Relaxed surfaces of ScB4 (P4/mbm)

Miller indices refer to the conventional cell with roughly a = 6.9 Å, c = 3.9 Å. A slab's termination, or an adsorbate's site, needn't be the most stable one. Unless it was free, the lattice is the bulk crystal's, which may come from another functional.

A (111) slab (64 B and 16 Sc atoms), relaxed in r2SCAN:
80
Lattice="7.9567 0 0 1.9164 7.7225 0 0 0 27.1172" pbc="T T F"
Sc 1.642 0.392 7.925
B 1.947 6.44 7.998
B 3.672 4.121 8.085
B 7.266 0.178 8.189
B 3.419 2.528 8.156
B 4.951 3.021 8.286
B 8.333 6.539 8.274
B 3.34 5.665 8.54
Sc 1.207 4.053 8.802
B 7.518 1.661 8.929
B 6.425 2.947 9.009
Sc 5.083 0.79 9.401
B 7.409 5.887 9.4
B 2.64 1.961 9.482
B 4.354 6.529 9.626
B 6.721 4.382 9.831
B 0.972 1.634 9.874
B 5.853 5.939 10.068
B 2.259 0.394 10.159
Sc 4.091 4.061 10.624
Sc 1.901 6.828 10.632
B 1.876 2.782 10.871
B 8.055 5 10.859
B 3.174 1.587 11.115
B 7.215 6.527 11.07
B 1.516 1.21 11.449
B 1.555 4.342 11.423
B 6.433 5.026 11.399
Sc 7.117 2.465 11.649
B 5.625 0.191 11.972
B 4.596 1.536 11.989
B 2.582 5.132 12.529
Sc 4.956 6.975 12.463
B 0.739 0.589 12.669
B 5.677 4.437 12.657
B 7.034 0.142 12.876
B 4.866 2.919 12.895
B 4.004 4.476 13.128
B 2.305 6.672 13.131
Sc 7.992 5.379 13.546
Sc 2.172 2.571 13.571
B 7.859 1.278 13.987
B 6.161 3.475 13.989
B 1.214 0.086 14.241
B 5.299 5.032 14.222
B 9.425 7.361 14.448
B 4.488 3.513 14.46
B 7.582 2.818 14.588
Sc 5.208 0.975 14.655
B 2.623 0.037 15.146
B 5.568 6.414 15.129
Sc 3.047 5.485 15.468
B 3.731 2.924 15.718
B 8.61 3.608 15.694
B 8.648 6.74 15.669
B 2.949 1.423 16.047
B 6.99 6.363 16.003
B 8.288 5.169 16.246
B 2.109 2.951 16.258
Sc 0.306 1.122 16.486
Sc 6.073 3.889 16.493
B 4.311 2.011 17.049
B 7.905 7.556 16.959
B 9.192 6.316 17.243
B 3.443 3.568 17.287
B 5.81 1.421 17.492
B 7.524 5.989 17.635
B 2.755 2.064 17.718
Sc 5.081 7.161 17.716
B 3.739 5.004 18.109
B 2.646 6.29 18.188
Sc 1.001 3.897 18.315
B 6.824 2.286 18.577
B 1.831 1.412 18.843
B 5.213 4.93 18.831
B 0.982 0.05 18.929
B 6.492 3.829 19.032
B 6.746 5.422 18.961
B 8.218 1.511 19.119
Sc 8.523 7.558 19.193

A (201) slab (64 B and 16 Sc atoms), relaxed in r2SCAN:
80
Lattice="6.9326 0 0 0 10.4429 0 0 0 24.8771" pbc="T T F"
B 1.285 1.393 7.532
B 2.181 6.614 7.532
B 0.007 2.277 7.939
Sc 2.091 3.81 7.915
B 3.46 7.498 7.939
Sc 1.376 9.031 7.915
B 2.842 1.378 8.046
B 0.625 6.6 8.046
B 6.864 0.667 8.207
B 3.535 5.889 8.207
B 3.327 0.038 8.895
B 6.784 3.565 8.9
B 0.139 5.259 8.895
B 3.615 8.786 8.9
B 3.968 4.823 9.396
B 6.431 10.045 9.396
Sc 4.756 2.117 9.504
Sc 5.643 7.338 9.504
B 5.605 4.572 9.631
B 4.793 9.794 9.631
B 1.131 4.194 10.046
B 2.336 9.415 10.046
Sc 1.268 1.479 10.323
B 2.787 4.017 10.328
Sc 2.198 6.701 10.323
B 0.679 9.239 10.328
B 3.559 0.022 10.607
B 6.84 5.244 10.607
B 6.607 3.536 10.712
B 3.792 8.757 10.712
B 3.192 2.905 11.518
B 0.274 8.127 11.518
B 3.487 1.198 11.663
B 6.912 6.42 11.663
B 6.331 2.472 11.98
B 4.068 7.693 11.98
Sc 4.68 5.023 12.095
Sc 5.719 10.244 12.095
B 4.693 2.271 12.236
B 5.705 7.492 12.236
B 2.239 1.888 12.641
B 1.227 7.109 12.641
Sc 1.213 4.357 12.783
Sc 2.253 9.579 12.783
B 0.601 1.687 12.897
B 2.865 6.908 12.897
B 3.445 2.961 13.214
B 0.021 8.182 13.214
B 3.741 1.253 13.359
B 6.658 6.475 13.359
B 0.326 0.623 14.165
B 3.141 5.844 14.165
B 3.374 4.136 14.27
B 0.092 9.358 14.27
B 4.145 0.141 14.549
B 6.254 5.363 14.549
Sc 5.664 2.679 14.554
Sc 4.735 7.901 14.554
B 4.597 5.186 14.831
B 5.802 10.408 14.831
B 2.139 4.808 15.246
B 1.327 10.029 15.246
Sc 2.177 2.042 15.373
Sc 1.29 7.263 15.373
B 0.502 4.557 15.481
B 2.964 9.778 15.481
B 0.149 0.594 15.977
B 3.605 4.121 15.982
B 3.318 5.815 15.977
B 6.793 9.342 15.982
B 0.068 3.491 16.67
B 3.398 8.713 16.67
B 4.091 2.78 16.831
B 6.308 8.002 16.831
B 6.926 1.882 16.938
B 3.473 7.103 16.938
Sc 4.842 0.349 16.962
Sc 5.557 5.57 16.962
B 5.648 2.766 17.345
B 4.751 7.987 17.345

A (211) slab (80 B and 20 Sc atoms), relaxed in r2SCAN with the first 34 atoms held:
100
Lattice="7.9567 0 0 -3.8328 9.7141 0 0 0 26.9146" pbc="T T F"
B -1.542 8.832 11.433
B -0.083 3.085 11.946
B 0.717 1.583 12.18
B 5.601 0.881 12.315
B 4.243 6.196 12.306
B 2.595 6.668 12.413
Sc 5.206 3.606 12.469
B 2.937 4.986 12.464
B 7.025 1.681 12.654
B -1.252 7.779 12.695
Sc 4.146 8.801 12.813
Sc 0.269 5.499 12.994
B -2.289 6.521 13.112
B 1.222 2.905 13.153
Sc 3.042 0.98 13.339
B 1.478 9.314 13.344
B 1.82 7.631 13.394
B 2.647 3.704 13.493
B 0.172 8.104 13.501
B -0.425 3.003 13.627
B 0.374 1.501 13.861
B -1.999 5.468 14.374
B -1.2 3.966 14.608
B 3.684 3.264 14.743
B 2.326 8.579 14.734
B 0.678 9.051 14.841
Sc 3.29 5.989 14.897
B 1.021 7.369 14.892
B 0.664 0.448 15.123
B 5.109 4.064 15.083
Sc 6.062 1.47 15.241
Sc -1.647 7.882 15.423
B 3.751 8.904 15.54
B -0.694 5.288 15.581
B 0.035 1.262 7.505
B 6.478 1.8 7.558
B 6.777 0.228 7.727
B 5.286 6.101 7.815
B -1.149 6.59 7.894
Sc -2.87 8.526 7.912
B 1.501 1.665 8.07
B 2.574 2.768 8.161
Sc -0.135 3.982 8.167
Sc 4.361 0.653 8.434
B 5.624 2.89 8.378
B 5.18 4.576 8.434
B 1.223 7.819 8.379
B -0.399 7.982 8.466
B 3.981 3.318 8.655
Sc 2.972 6.064 8.734
B 0.392 6.372 8.653
B 2.589 8.636 8.689
B 1.86 0.697 9.482
B -1.152 8.864 9.678
B 6.137 3.781 9.859
B 4.878 2.587 10.007
B 4.505 4.27 9.99
B 3.666 8.24 9.952
Sc 7.077 1.232 10.163
B 0.675 5.428 10.16
B -2.819 9 10.24
Sc -1.883 6.372 10.391
B 3.157 0.483 10.696
Sc 2.148 3.208 10.718
B -0.366 4.141 10.651
B 4.599 1.278 11.014
B 3.749 5.239 10.98
B 3.403 6.943 10.952
Sc 1.093 8.306 10.994
B 2.075 5.736 11.062
B 1.511 0.643 11.173
Sc 1.14 3.325 15.672
B 3.738 0.312 15.833
B 3.358 1.991 15.827
B 0.763 6.064 15.916
B 2.084 0.793 15.989
B 5.594 5.398 16.025
B 6.4 3.879 16.282
B 4.063 7.88 16.918
B 4.843 6.384 16.991
B 4.262 1.225 17.174
B 1.832 5.625 17.184
Sc 1.432 8.31 17.292
B -0.83 9.674 17.35
B 2.634 1.66 17.479
B 6.747 2.807 17.518
Sc 3.907 3.964 17.573
B 3.238 6.447 17.597
Sc 0.282 0.656 17.811
B 5.726 1.519 17.905
Sc -0.797 5.625 17.992
B -0.937 8.138 17.993
B 1.425 4.305 18.098
B -2.495 7.568 18.089
B 0.224 3.204 18.213
B 1.767 2.749 18.306
B 4.615 6.128 18.668
B 3.807 7.691 18.747
B 6.054 0.434 19.007
B 2.94 8.872 19.353

A (111) slab (64 B and 16 Sc atoms), relaxed in r2SCAN with the first 30 atoms held:
80
Lattice="7.9567 0 0 1.9164 7.7225 0 0 0 26.6881" pbc="T T F"
B 1.222 0.082 11.164
B 5.311 5.028 11.164
B 4.511 3.529 11.414
B 9.448 7.39 11.414
B 7.584 2.82 11.507
Sc 5.206 0.96 11.598
B 2.647 0.027 12.031
B 5.601 6.424 12.031
Sc 3.042 5.491 12.464
B 3.737 2.923 12.649
B 8.621 3.631 12.556
B 8.673 6.784 12.649
B 2.937 1.423 12.899
B 7.025 6.369 12.899
B 2.089 2.979 13.13
B 8.331 5.171 13.13
Sc 8.226 1.093 13.559
Sc 6.062 3.859 13.559
B 4.243 1.974 13.988
B 7.874 7.504 13.988
B 3.394 3.529 14.219
B 9.179 6.305 14.219
B 2.595 2.03 14.469
B 7.531 5.891 14.469
B 5.667 1.321 14.561
Sc 5.206 7.184 14.653
B 3.684 4.925 15.086
B 2.647 6.251 15.086
Sc 1.126 3.992 15.519
B 6.704 2.132 15.61
B 1.808 2.668 7.949
Sc 3.892 3.799 7.883
B 7.961 4.974 7.949
Sc 9.561 6.724 7.883
B 1.488 1.097 8.204
B 3.045 1.588 8.164
B 6.36 5.041 8.204
B 7.211 6.434 8.164
B 1.438 4.237 8.374
Sc 7.282 2.584 8.826
B 5.583 0.164 8.928
B 4.524 1.518 8.928
Sc 5.016 7.035 9.433
B 0.725 0.509 9.511
B 5.605 4.443 9.511
B 2.546 5.103 9.452
B 7.002 0.145 9.857
B 4.847 2.9 9.857
B 3.972 4.473 10.108
B 2.278 6.639 10.108
Sc 2.183 2.505 10.593
Sc 7.893 5.377 10.593
B 7.894 1.275 10.907
B 6.158 3.493 10.907
B 1.798 1.423 15.693
B 6.75 5.263 15.693
B 5.1 4.882 16.02
B 2.947 7.635 16.02
B 8.137 1.44 16.229
B 6.378 3.689 16.229
Sc 4.157 2.378 16.519
Sc 8.246 7.323 16.519
B 2.409 0.522 17.008
B 6.023 6.073 17.008
B 1.528 2.064 17.245
B 7.308 4.847 17.245
B 5.87 7.703 17.295
B 0.847 0.564 17.702
B 5.688 4.548 17.702
Sc 3.243 5.648 17.776
B 1.864 3.505 18.023
B 8.787 4.826 18.023
B 5.089 0.868 18.333
Sc 7.042 2.396 18.33
B 3.315 3.39 18.764
B 9.025 6.263 18.764
B 6.353 0.045 18.919
B 4.594 2.294 18.919
B 4.807 3.889 18.884
B 1.912 7.591 18.884

A (001) slab (48 B and 12 Sc atoms), relaxed in r2SCAN:
60
Lattice="6.9326 0 0 0 6.9326 0 0 0 26.6147" pbc="T T F"
Sc 5.606 2.171 7.981
Sc 4.793 5.637 7.981
B 6.825 0.053 8.133
B 3.574 3.52 8.133
B 2.196 3.232 9.257
B 1.27 6.698 9.257
B 0.297 1.237 9.392
B 3.673 2.255 9.365
B 3.169 4.703 9.392
B 6.726 5.721 9.365
B 4.099 0.62 9.544
B 0.566 2.907 9.478
B 6.3 4.087 9.544
B 2.9 6.374 9.478
B 5.741 0.274 9.563
B 4.658 3.74 9.563
B 3.325 3.445 10.548
B 0.141 6.911 10.548
Sc 2.223 1.242 11.371
Sc 5.689 2.229 11.421
Sc 1.243 4.708 11.371
Sc 4.71 5.695 11.421
B 3.393 3.451 12.135
B 0.073 6.917 12.135
B 5.7 0.265 13.251
B 4.061 0.595 13.293
B 0.265 1.232 13.312
B 3.731 2.235 13.303
B 0.595 2.871 13.321
B 4.699 3.731 13.251
B 6.338 4.061 13.293
B 3.202 4.698 13.312
B 6.668 5.701 13.303
B 2.872 6.337 13.321
B 2.234 3.201 13.364
B 1.233 6.667 13.364
B 6.859 0.015 14.48
B 3.54 3.482 14.48
Sc 2.222 1.238 15.193
Sc 5.69 2.225 15.243
Sc 1.244 4.704 15.193
Sc 4.709 5.691 15.243
B 6.791 0.021 16.066
B 3.608 3.487 16.066
B 4.032 0.559 17.136
B 0.633 2.846 17.071
B 2.275 3.193 17.052
B 6.367 4.025 17.136
B 2.834 6.312 17.071
B 1.192 6.659 17.052
B 0.207 1.212 17.25
B 3.763 2.23 17.223
B 3.259 4.678 17.25
B 6.635 5.696 17.223
B 5.662 0.235 17.358
B 4.737 3.701 17.358
B 3.358 3.413 18.482
B 0.108 6.879 18.482
Sc 2.14 1.296 18.633
Sc 1.326 4.762 18.633

A (211) slab (80 B and 20 Sc atoms), relaxed in r2SCAN:
100
Lattice="7.9567 0 0 -3.8328 9.7141 0 0 0 26.5276" pbc="T T F"
B 1.838 0.658 7.456
B -1.204 8.737 7.647
B 6.116 3.699 7.905
B 4.585 4.184 7.885
B 4.925 2.612 8.057
B -2.903 9.01 8.064
Sc 7.131 1.263 8.18
B 3.459 8.524 8.176
B -0.378 4.133 8.472
B 0.622 5.341 8.49
Sc -1.897 6.363 8.463
B 3.161 0.416 8.557
Sc 2.437 2.951 8.583
B 3.728 5.283 8.696
B 3.326 7 8.799
B 4.536 1.287 8.983
B 2.09 5.768 8.959
Sc 1.085 8.376 8.975
B 1.516 0.536 9.149
B -1.569 8.778 9.371
B -0.038 3.101 9.822
B 0.746 1.573 10.094
B 4.243 6.17 10.161
B 5.589 0.895 10.265
B 2.963 4.972 10.302
B 2.611 6.655 10.335
Sc 5.154 3.633 10.516
B 7.034 1.699 10.592
B -1.249 7.735 10.638
Sc 4.152 8.788 10.821
B -2.313 6.489 11.036
B 1.246 2.905 11.055
Sc 0.229 5.592 11.084
Sc 3.037 0.967 11.321
B 1.84 7.61 11.339
B 1.487 9.315 11.294
B 2.692 3.687 11.35
B 0.175 8.102 11.443
B -0.403 3.052 11.51
B 0.378 1.526 11.783
B -2.031 5.466 12.317
B -1.183 3.978 12.523
B 3.691 3.259 12.655
B 2.332 8.571 12.677
Sc 3.331 5.987 12.818
B 1.037 7.367 12.84
B 0.683 9.049 12.785
B 5.119 4.048 13.022
B 0.654 0.465 13.054
Sc 6.065 1.477 13.171
Sc -1.65 7.875 13.357
B -0.704 5.304 13.506
B 3.761 8.887 13.474
B 3.732 0.303 13.743
B 3.378 1.985 13.688
Sc 1.084 3.365 13.709
B 2.083 0.781 13.851
B 0.724 6.093 13.873
B 5.598 5.374 14.005
B -1.51 3.886 14.21
B 4.037 7.826 14.744
B 4.818 6.3 15.017
B 4.24 1.25 15.085
B 2.928 0.037 15.234
B 2.575 1.742 15.188
B 1.723 5.665 15.177
Sc 1.378 8.385 15.207
Sc 4.186 3.76 15.444
B 6.728 2.863 15.492
B 3.169 6.447 15.473
Sc 0.263 0.564 15.707
B 5.664 1.617 15.89
B -2.619 7.653 15.935
Sc -0.739 5.719 16.012
B 1.804 2.697 16.192
B 1.453 4.38 16.226
B -1.174 8.457 16.263
B 0.172 3.182 16.366
B 3.669 7.779 16.433
B 4.453 6.252 16.706
B 5.984 0.574 17.157
B 2.899 8.816 17.378
B -0.121 8.065 17.545
Sc 3.33 0.976 17.552
B 2.325 3.584 17.569
B 1.089 2.352 17.729
B 0.687 4.069 17.831
Sc 1.978 6.401 17.945
B 3.793 4.011 18.037
B 1.254 8.936 17.971
Sc 6.312 2.989 18.064
B 4.793 5.219 18.056
Sc -2.716 8.089 18.347
B 0.956 0.828 18.352
B 7.318 0.342 18.464
B -0.51 6.74 18.47
B -0.17 5.168 18.643
B -1.701 5.653 18.623
B 5.619 0.615 18.881
B 2.577 8.694 19.072

A (101) slab (48 B and 12 Sc atoms), relaxed in r2SCAN:
60
Lattice="6.9326 0 0 0 7.9567 0 0 0 24.8496" pbc="T T F"
B 1.158 1.026 7.838
B 3.491 5.239 7.923
B 2.638 0.598 8.095
B 6.602 1.637 8.08
B 6.605 0.057 8.23
Sc 5.555 4.08 8.319
B 3.203 7.007 8.312
Sc 2.23 3.18 8.67
B 4.668 6.202 8.847
B 6.341 6.535 8.86
B 2.217 5.692 9.046
B 0.588 5.427 9.383
B 6.863 2.324 9.591
Sc 4.667 0.847 9.68
B 3.703 4.911 9.676
B 3.404 6.54 9.974
B 0.244 3.973 10.137
Sc 1.248 7.913 10.197
B 4.048 3.459 10.461
B 5.679 3.123 10.62
B 1.202 2.627 10.815
B 2.855 2.408 11.083
B 6.651 1.78 11.277
Sc 5.684 5.748 11.374
B 3.426 7.28 11.381
B 6.924 3.424 11.744
Sc 2.216 4.913 11.821
B 3.2 0.965 11.87
B 6.336 0.37 12.117
B 4.697 0.075 12.269
B 2.236 7.59 12.581
B 0.597 7.295 12.732
Sc 4.717 2.753 13.028
B 3.732 6.701 12.98
B 0.009 4.241 13.106
B 3.506 0.386 13.469
Sc 1.249 1.918 13.475
B 0.281 5.885 13.573
B 4.078 5.257 13.767
B 5.73 5.038 14.035
B 1.254 4.543 14.23
B 2.884 4.206 14.388
B 6.689 3.692 14.712
Sc 5.685 7.71 14.652
B 3.529 1.126 14.875
B 3.23 2.754 15.174
Sc 2.266 6.818 15.169
B 0.07 5.342 15.258
B 6.344 2.239 15.466
B 4.716 1.973 15.804
B 0.592 1.13 15.989
B 2.265 1.463 16.002
Sc 4.703 4.485 16.18
B 3.729 0.659 16.537
Sc 1.377 3.585 16.531
B 0.327 7.609 16.62
B 0.331 6.029 16.769
B 4.295 7.068 16.754
B 3.442 2.427 16.926
B 5.775 6.639 17.012
